Relaxed structures from a DFT study of gaseous tBu; name: tert-butyl radical

They can include metastable forms and fragments. An ion may have rearranged or come apart. Learned potentials proposed many of the starting structures.

The neutral form of the molecule with SMILES C[C](C)C (4 C and 9 H atoms, doublet), relaxed in ωB97X-D3(BJ):
13
pbc="F F F"
C -0.36 1.443 -0.053
C -0.09 -0.013 0.166
C -0.93 -1.019 -0.557
C 1.253 -0.429 0.677
H 0.082 1.802 -1.007
H -1.441 1.654 -0.107
H 0.074 2.063 0.749
H -0.87 -2.015 -0.086
H -0.6 -1.146 -1.611
H -1.99 -0.716 -0.593
H 1.627 0.262 1.452
H 1.232 -1.446 1.102
H 2.015 -0.439 -0.132

The anion of the molecule with SMILES C[C](C)C (4 C and 9 H atoms, charge -1, singlet), relaxed in ωB97X-D3(BJ):
13
pbc="F F F"
C -0.365 1.375 0
C -0.283 -0.044 0.521
C -0.912 -0.972 -0.496
C 1.174 -0.418 0.685
H 0.169 1.506 -0.999
H -1.408 1.707 -0.168
H 0.097 2.108 0.689
H -0.864 -2.036 -0.189
H -0.4 -0.918 -1.514
H -1.979 -0.741 -0.681
H 1.705 0.24 1.4
H 1.309 -1.457 1.046
H 1.757 -0.35 -0.293
